Relaxed point defects in HgHfN2 (R-3m)

Each is one defect in a periodic cell, named by the atoms that it adds and removes. Nearby atoms may have rearranged, and its site needn't be the most stable one. Unless it was free, the lattice is the bulk crystal's, which may come from another functional.

One N vacancy (Hf16Hg16N31, charge +1), loosely relaxed in r2SCAN+rVV10:
63
Lattice="6.6536 -3.8414 -6.1953 0 7.6829 -6.1953 6.6536 3.8414 6.1953" pbc="T T T"
Hg 6.657 3.839 -11.908
N 6.654 1.975 -8.317
N 5.034 4.775 -8.313
N 8.274 4.775 -8.313
Hg 5.017 -0.966 -6.209
Hg 8.291 -0.966 -6.21
Hg 6.655 1.958 -6.249
Hg 1.673 4.828 -6.21
Hg 5.022 4.788 -6.245
Hg 8.288 4.788 -6.245
Hg 11.634 4.828 -6.209
Hg 3.313 7.667 -6.218
Hg 9.995 7.666 -6.216
N 5.021 -0.959 -4.165
N 8.287 -0.959 -4.166
N 3.309 1.912 -4.162
N 6.654 1.927 -4.198
N 10 1.911 -4.164
N 1.674 4.825 -4.165
N 4.994 4.806 -4.195
N 8.314 4.806 -4.194
N 11.633 4.824 -4.164
N 3.31 7.667 -4.177
N 6.653 7.704 -4.154
N 9.998 7.665 -4.175
Hf 4.961 0.989 -3.145
Hf 8.348 0.988 -3.146
Hf 3.336 3.801 -3.148
Hf 6.654 3.841 -3.113
Hf 9.971 3.798 -3.148
Hf 5.023 6.738 -3.14
Hf 8.282 6.737 -3.14
Hf 6.654 -1.755 -2.989
Hf 1.799 6.644 -3.011
Hf 11.51 6.644 -3.01
N 3.351 -0.016 -2.059
N 9.956 -0.017 -2.058
N 1.663 2.905 -2.052
N 4.99 2.883 -2.059
N 8.317 2.883 -2.058
N 11.644 2.905 -2.052
N 6.653 5.768 -2.059
N 4.965 8.636 -2.053
N 8.341 8.635 -2.054
N 6.654 0.032 -2.028
N 3.345 5.752 -2.037
N 9.963 5.751 -2.037
Hg 6.654 0.029 0.013
Hg 4.991 2.885 -0.007
Hg 8.316 2.884 -0.006
Hg 3.348 5.75 0.004
Hg 6.653 5.767 -0.005
Hg 9.962 5.751 0.006
N 4.99 2.884 2.036
N 8.317 2.883 2.037
N 6.653 5.766 2.037
Hf 3.325 1.921 3.045
Hf 9.983 1.92 3.045
Hf 6.654 7.679 3.05
Hf 6.653 1.977 3.175
Hf 5.041 4.771 3.181
Hf 8.265 4.771 3.182
N 6.652 3.843 4.217
